Relaxed structures: Pm-3m SrTiO3(100) on Aem2 Bi2TeO5(100)

3 cells of SrTiO3(100) on 1 of Bi2TeO5(100), with [011] along [001]; the film is strained by −0.4% and −0.7% in the plane and +0.5% along its normal. The learned potential PET-MAD placed the film on the substrate, for up to three pairs of terminations. DFT then relaxed up to 6 Å on each side of the interface, with the rest of the substrate held and the rest of the film rigid, and the same atoms of each slab alone.

The interface (16 Bi, 85 O, 15 Sr, 8 Te and 15 Ti atoms), relaxed in r2SCAN+rVV10:
139
Lattice="5.4944 0 0 2.7472 8.2197 0 0 0 56" pbc="T T F"
O 1.599 2.393 7.609
O 7.108 5.812 7.611
Bi 5.737 4.11 8.192
Te 2.973 1.324 8.306
Te 2.977 6.899 8.304
O 4.063 2.601 9.147
O 4.079 5.635 9.15
O 2.122 0.672 9.837
O 7.615 7.555 9.831
O 6.392 4.103 10.13
Bi 2.832 4.109 11.169
Bi 5.724 1.394 11.294
Bi 5.723 6.827 11.295
O 1.771 2.643 12.346
O 7.265 5.577 12.346
O 1.351 0 12.556
O 4.098 0 12.556
O 4.518 2.643 12.765
O 4.518 5.577 12.765
Bi 2.979 1.397 13.818
Bi 2.979 6.823 13.818
Bi 5.573 4.11 13.944
O 3.633 4.11 14.965
O 4.872 0.735 15.287
O 4.872 7.485 15.287
O 1.323 2.611 15.967
O 6.817 5.608 15.967
Te 5.772 1.31 16.811
Te 5.772 6.91 16.811
Bi 2.903 4.11 16.894
O 4.426 2.386 17.559
O 4.426 5.833 17.559
O 1.679 2.386 19.073
O 7.174 5.833 19.073
Bi 5.65 4.11 19.738
Te 3.025 1.31 19.821
Te 3.025 6.91 19.821
O 4.07 2.611 20.665
O 4.07 5.608 20.665
O 2.125 0.735 21.345
O 7.62 7.485 21.345
O 6.38 4.11 21.667
Bi 2.825 4.11 22.688
Bi 5.727 1.397 22.814
Bi 5.727 6.823 22.814
O 1.771 2.643 23.867
O 7.265 5.577 23.867
O 1.351 0 24.077
O 4.098 0 24.077
O 4.517 2.65 24.248
O 4.424 5.534 24.183
Bi 3.019 1.533 25.342
Bi 2.921 6.87 25.255
Bi 5.438 4.205 25.514
O 3.504 3.814 26.39
O 5.11 0.762 26.64
O 5.395 6.57 26.609
O 1.18 2.752 27.552
Te 5.629 1.354 28.321
Bi 2.811 3.972 28.455
Te 5.543 6.764 28.46
O 3.821 1.988 28.729
O 5.84 4.919 28.806
O 3.676 6.833 28.799
O 1.992 3.085 30.498
O 2.028 0.342 30.751
O 4.765 0.351 30.776
Ti 3.303 1.626 30.802
Ti 3.28 7.113 30.828
O 4.748 3.13 30.939
Ti 5.981 4.441 30.854
O 2.026 5.817 30.86
O 4.775 5.855 31.083
Sr 0.578 1.688 32.692
O 3.278 1.738 32.696
Sr 3.332 4.429 32.726
Sr 6.09 7.195 32.739
O 6.263 4.365 32.753
O 3.329 7.275 32.755
O 4.739 5.812 34.635
O 2.002 0.337 34.713
O 4.736 0.366 34.693
Ti 3.336 1.708 34.715
O 4.737 3.081 34.666
Ti 6.101 4.436 34.691
O 1.989 5.835 34.71
Ti 3.341 7.189 34.687
O 2.001 3.078 34.754
Sr 0.614 1.712 36.645
O 3.361 1.712 36.645
Sr 3.361 4.452 36.645
O 6.108 4.452 36.645
O 3.361 7.192 36.645
Sr 6.108 7.192 36.645
O 1.987 0.342 38.607
O 4.734 0.342 38.607
Ti 3.361 1.712 38.607
O 1.987 3.082 38.607
O 4.734 3.082 38.607
Ti 6.108 4.452 38.607
O 1.987 5.822 38.607
O 4.734 5.822 38.607
Ti 3.361 7.192 38.607
Sr 0.614 1.712 40.569
O 3.361 1.712 40.569
Sr 3.361 4.452 40.569
O 6.108 4.452 40.569
O 3.361 7.192 40.569
Sr 6.108 7.192 40.569
O 1.987 0.342 42.53
O 4.734 0.342 42.53
Ti 3.361 1.712 42.53
O 1.987 3.082 42.53
O 4.734 3.082 42.53
Ti 6.108 4.452 42.53
O 1.987 5.822 42.53
O 4.734 5.822 42.53
Ti 3.361 7.192 42.53
Sr 0.617 1.715 44.432
Sr 3.365 4.455 44.432
Sr 6.112 7.195 44.432
O 3.36 1.709 44.472
O 6.107 4.449 44.472
O 3.36 7.189 44.472
O 1.987 0.339 46.444
O 4.733 0.339 46.443
O 1.986 3.079 46.443
O 4.734 3.079 46.444
O 1.987 5.819 46.444
O 4.733 5.819 46.443
Ti 3.364 1.714 46.487
Ti 6.112 4.454 46.487
Ti 3.364 7.194 46.487
Sr 0.619 1.716 48.195
Sr 3.366 4.455 48.195
Sr 6.114 7.195 48.195
O 3.359 1.708 48.397
O 6.106 4.448 48.397
O 3.359 7.188 48.397

The strained slab of Pm-3m SrTiO3(100) alone (45 O, 15 Sr and 15 Ti atoms), relaxed in r2SCAN+rVV10:
75
Lattice="5.4944 0 0 2.7472 8.2197 0 0 0 30.72" pbc="T T F"
O 2.034 0.344 6.57
O 4.781 0.342 6.569
O 2.034 3.083 6.572
O 4.78 3.084 6.567
O 2.033 5.824 6.569
O 4.782 5.823 6.567
Ti 3.298 1.711 6.653
Ti 6.044 4.451 6.653
Ti 3.297 7.191 6.653
Sr 0.591 1.714 8.394
Sr 3.337 4.453 8.394
Sr 6.085 7.194 8.394
O 3.375 1.711 8.499
O 6.117 4.452 8.499
O 3.373 7.189 8.499
O 1.996 0.337 10.462
O 4.742 0.341 10.462
Ti 3.342 1.718 10.474
O 1.994 3.08 10.46
O 4.742 3.077 10.463
Ti 6.089 4.458 10.474
O 1.995 5.817 10.462
O 4.741 5.82 10.463
Ti 3.342 7.197 10.474
Sr 0.612 1.712 12.408
O 3.359 1.712 12.408
Sr 3.359 4.452 12.408
O 6.106 4.452 12.408
O 3.359 7.192 12.408
Sr 6.106 7.192 12.408
O 1.985 0.342 14.37
O 4.732 0.342 14.37
Ti 3.359 1.712 14.37
O 1.985 3.082 14.37
O 4.732 3.082 14.37
Ti 6.106 4.452 14.37
O 1.985 5.822 14.37
O 4.732 5.822 14.37
Ti 3.359 7.192 14.37
Sr 0.612 1.712 16.332
O 3.359 1.712 16.332
Sr 3.359 4.452 16.332
O 6.106 4.452 16.332
O 3.359 7.192 16.332
Sr 6.106 7.192 16.332
O 1.985 0.342 18.293
O 4.732 0.342 18.293
Ti 3.359 1.712 18.293
O 1.985 3.082 18.293
O 4.732 3.082 18.293
Ti 6.106 4.452 18.293
O 1.985 5.822 18.293
O 4.732 5.822 18.293
Ti 3.359 7.192 18.293
Sr 0.615 1.716 20.195
O 3.358 1.709 20.235
O 6.105 4.449 20.235
Sr 3.363 4.456 20.195
O 3.358 7.189 20.235
Sr 6.11 7.196 20.195
O 1.985 0.339 22.206
O 4.731 0.339 22.206
O 1.984 3.079 22.206
O 4.732 3.079 22.206
O 1.985 5.819 22.206
O 4.731 5.819 22.206
Ti 3.362 1.715 22.251
Ti 6.11 4.455 22.251
Ti 3.362 7.195 22.251
Sr 0.617 1.716 23.958
Sr 3.365 4.456 23.958
Sr 6.112 7.196 23.958
O 3.357 1.708 24.16
O 6.104 4.448 24.16
O 3.357 7.188 24.16

The interface (16 Bi, 85 O, 15 Sr, 8 Te and 15 Ti atoms), relaxed in r2SCAN+rVV10:
139
Lattice="5.4944 0 0 2.7472 8.2197 0 0 0 56" pbc="T T F"
O 1.599 2.393 7.538
O 7.108 5.812 7.54
Bi 5.737 4.11 8.121
Te 2.973 1.324 8.235
Te 2.977 6.899 8.233
O 4.063 2.601 9.076
O 4.079 5.635 9.079
O 2.122 0.672 9.766
O 7.615 7.555 9.76
O 6.392 4.103 10.058
Bi 2.832 4.109 11.098
Bi 5.724 1.394 11.223
Bi 5.723 6.827 11.224
O 1.771 2.643 12.275
O 7.265 5.577 12.275
O 1.351 0 12.484
O 4.098 0 12.484
O 4.518 2.643 12.694
O 4.518 5.577 12.694
Bi 2.979 1.397 13.747
Bi 2.979 6.823 13.747
Bi 5.573 4.11 13.873
O 3.633 4.11 14.894
O 4.872 0.735 15.216
O 4.872 7.485 15.216
O 1.323 2.611 15.896
O 6.817 5.608 15.896
Te 5.772 1.31 16.74
Te 5.772 6.91 16.74
Bi 2.903 4.11 16.823
O 4.426 2.386 17.488
O 4.426 5.833 17.488
O 1.679 2.386 19.002
O 7.174 5.833 19.002
Te 3.025 1.31 19.75
Bi 5.65 4.11 19.667
Te 3.025 6.91 19.75
O 4.07 2.611 20.594
O 4.07 5.608 20.594
O 2.125 0.735 21.274
O 7.62 7.485 21.274
O 6.38 4.11 21.596
Bi 2.825 4.11 22.617
Bi 5.727 1.397 22.743
Bi 5.727 6.823 22.743
O 1.771 2.643 23.796
O 7.265 5.577 23.796
O 1.351 0 24.006
O 4.098 0 24.006
O 4.46 2.692 24.098
O 4.439 5.534 24.148
Bi 3.036 1.549 25.244
Bi 2.933 6.858 25.172
Bi 5.393 4.176 25.492
O 3.422 3.854 26.266
O 5.27 1.222 26.424
O 5.297 6.358 26.596
Te 5.416 1.245 28.306
Bi 2.806 3.972 28.391
Te 5.495 6.786 28.439
O 6.088 2.987 28.486
O 7.247 6.118 28.621
O 3.612 1.708 28.671
O 4.457 5.354 29.102
O 2.758 3.895 30.804
O 5.68 6.956 30.837
O 5.619 1.214 30.855
Sr 5.591 3.947 30.931
Sr 2.84 6.699 30.938
Sr 2.846 1.274 31.044
O 4.233 5.371 32.682
O 6.978 5.379 32.743
Ti 5.593 1.236 32.783
O 1.482 2.625 32.849
O 4.234 2.643 32.786
Ti 2.837 3.988 32.771
Ti 5.593 6.744 32.761
O 4.217 8.1 32.855
O 6.972 8.126 32.883
O 2.87 4.037 34.735
O 5.591 6.698 34.748
Sr 2.849 1.256 34.789
O 5.596 1.281 34.778
Sr 5.596 3.995 34.772
Sr 2.849 6.746 34.778
Ti 5.6 1.262 36.705
O 1.479 2.632 36.705
O 4.226 2.632 36.705
Ti 2.852 4.002 36.705
O 4.226 5.372 36.705
O 6.973 5.372 36.705
Ti 5.6 6.742 36.705
O 4.226 8.112 36.705
O 6.973 8.112 36.705
Sr 2.853 1.262 38.667
O 5.6 1.262 38.667
O 2.852 4.002 38.667
Sr 5.6 4.002 38.667
Sr 2.853 6.742 38.667
O 5.6 6.742 38.667
Ti 5.6 1.262 40.628
O 1.479 2.632 40.628
O 4.226 2.632 40.628
Ti 2.852 4.002 40.628
O 4.226 5.372 40.628
O 6.973 5.372 40.628
Ti 5.6 6.742 40.628
O 4.226 8.112 40.628
O 6.973 8.112 40.628
Sr 2.853 1.262 42.59
O 5.6 1.262 42.59
O 2.852 4.002 42.59
Sr 5.6 4.002 42.59
Sr 2.853 6.742 42.59
O 5.6 6.742 42.59
Ti 5.58 1.283 44.518
O 1.494 2.615 44.535
O 4.236 2.619 44.535
Ti 2.832 4.023 44.518
O 4.242 5.354 44.535
O 6.983 5.359 44.535
Ti 5.58 6.763 44.518
O 4.236 8.099 44.535
O 6.989 8.094 44.535
O 5.612 1.252 46.492
O 2.865 3.992 46.492
O 5.612 6.732 46.492
Sr 2.837 1.28 46.589
Sr 5.584 4.019 46.589
Sr 2.837 6.759 46.589
Ti 5.556 1.291 48.336
Ti 2.808 4.03 48.336
Ti 5.556 6.77 48.336
O 1.517 2.612 48.431
O 4.264 2.611 48.429
O 4.264 5.352 48.431
O 7.012 5.351 48.429
O 4.264 8.091 48.429
O 7.012 8.091 48.431

The strained slab of Pm-3m SrTiO3(100) alone (45 O, 15 Sr and 15 Ti atoms), relaxed in r2SCAN+rVV10:
75
Lattice="5.4944 0 0 2.7472 8.2197 0 0 0 30.72" pbc="T T F"
O 5.614 1.257 6.559
O 2.867 3.997 6.559
O 5.614 6.737 6.559
Sr 2.866 1.261 6.763
Sr 5.613 4.001 6.763
Sr 2.866 6.741 6.763
Ti 5.612 1.26 8.472
O 1.493 2.628 8.515
O 4.24 2.628 8.516
Ti 2.865 4 8.472
O 4.24 5.368 8.515
O 6.987 5.368 8.516
Ti 5.612 6.74 8.472
O 4.24 8.108 8.516
O 6.987 8.107 8.515
Sr 2.866 1.261 10.525
O 5.613 1.258 10.482
O 2.866 3.998 10.482
Sr 5.614 4 10.525
Sr 2.866 6.74 10.525
O 5.613 6.738 10.482
Ti 5.613 1.259 12.43
O 1.492 2.629 12.43
O 4.24 2.629 12.43
Ti 2.866 3.999 12.43
O 4.24 5.369 12.43
O 6.987 5.369 12.43
Ti 5.613 6.739 12.43
O 4.24 8.109 12.43
O 6.987 8.109 12.43
Sr 2.866 1.259 14.392
O 5.613 1.259 14.392
O 2.866 3.999 14.392
Sr 5.613 3.999 14.392
Sr 2.866 6.739 14.392
O 5.613 6.739 14.392
Ti 5.613 1.259 16.354
O 1.492 2.629 16.354
O 4.24 2.629 16.354
Ti 2.866 3.999 16.354
O 4.24 5.369 16.354
O 6.987 5.369 16.354
Ti 5.613 6.739 16.354
O 4.24 8.109 16.354
O 6.987 8.109 16.354
Sr 2.866 1.259 18.315
O 5.613 1.259 18.315
O 2.866 3.999 18.315
Sr 5.613 3.999 18.315
Sr 2.866 6.739 18.315
O 5.613 6.739 18.315
Ti 5.593 1.28 20.243
Ti 2.846 4.02 20.243
Ti 5.593 6.76 20.243
O 1.508 2.611 20.26
O 4.249 2.616 20.26
O 4.255 5.351 20.26
O 6.996 5.356 20.26
O 4.249 8.096 20.26
O 7.002 8.091 20.26
O 5.626 1.249 22.217
O 2.878 3.989 22.217
O 5.626 6.729 22.217
Sr 2.85 1.276 22.315
Sr 5.597 4.016 22.315
Sr 2.85 6.756 22.315
Ti 5.569 1.287 24.061
Ti 2.822 4.027 24.061
Ti 5.569 6.767 24.061
O 1.531 2.608 24.156
O 4.278 2.608 24.154
O 4.278 5.348 24.156
O 7.025 5.348 24.154
O 4.278 8.088 24.154
O 7.025 8.088 24.156
